Relaxed surfaces of BiAgCl4 (P2/c)

Miller indices refer to the conventional cell with roughly a = 6.4 Å, b = 7.6 Å, c = 7.0 Å, beta = 91.3°. A slab's termination, or an adsorbate's site, needn't be the most stable one. Unless it was free, the lattice is the bulk crystal's, which may come from another functional.

A (010) slab (4 Ag, 4 Bi and 16 Cl atoms), relaxed in r2SCAN:
24
Lattice="6.2466 0 0 -0.2352 6.8345 0 0 0 28.2401" pbc="T T F"
Cl 4.573 3.777 7.228
Cl 1.321 6.475 7.228
Ag 3.064 1.709 7.802
Bi -0.176 5.126 8.911
Cl 4.67 0.418 9.433
Cl 1.459 3 9.433
Cl 4.607 3.916 11.129
Cl 1.287 6.336 11.129
Bi -0.059 1.709 11.54
Ag 2.947 5.126 12.919
Cl 4.616 0.588 13.29
Cl 1.513 2.829 13.29
Cl 4.499 4.005 14.95
Cl 1.395 6.246 14.95
Ag 3.064 1.709 15.321
Bi -0.176 5.126 16.7
Cl 4.725 0.499 17.111
Cl 1.404 2.919 17.111
Cl 4.553 3.835 18.807
Cl 1.341 6.417 18.807
Bi -0.059 1.709 19.329
Ag 2.947 5.126 20.438
Cl 4.69 0.36 21.012
Cl 1.439 3.058 21.012

A (11-1) slab (6 Ag, 6 Bi and 24 Cl atoms), relaxed in r2SCAN with the first 12 atoms held:
36
Lattice="9.102 0 0 -4.1255 9.0643 0 0 0 25.9633" pbc="T T F"
Cl 3.472 4.21 11.244
Cl 7.268 3.884 11.782
Cl 0.991 1.245 12.065
Ag 7.432 1.254 12.564
Bi 5.37 5.887 12.626
Cl 4.771 0.808 12.788
Cl 3.48 7.613 13.175
Bi 2.881 2.533 13.338
Ag 0.819 7.167 13.399
Cl -1.842 7.176 13.898
Cl 0.983 4.536 14.182
Cl 4.779 4.211 14.72
Cl -0.718 6.57 7.23
Cl 2.968 6.18 7.839
Cl 5.888 3.69 7.905
Cl 0.517 3.135 8.53
Bi 1.333 8.064 8.521
Ag 3.229 3.634 8.623
Cl 3.372 0.97 8.787
Bi -1.365 4.86 9.169
Ag 0.904 0.531 9.459
Cl 7.321 0.377 9.804
Cl -3.151 6.93 10.153
Cl 0.641 6.801 10.608
Cl 7.61 1.619 15.355
Cl 2.3 1.491 15.81
Cl 0.93 8.044 16.16
Ag -1.755 7.889 16.504
Bi 0.514 3.56 16.794
Cl 4.879 7.45 17.176
Ag 5.022 4.787 17.34
Bi 6.918 0.357 17.442
Cl -1.368 5.285 17.433
Cl 5.283 2.24 18.124
Cl 2.363 4.73 18.058
Cl -0.133 1.851 18.733
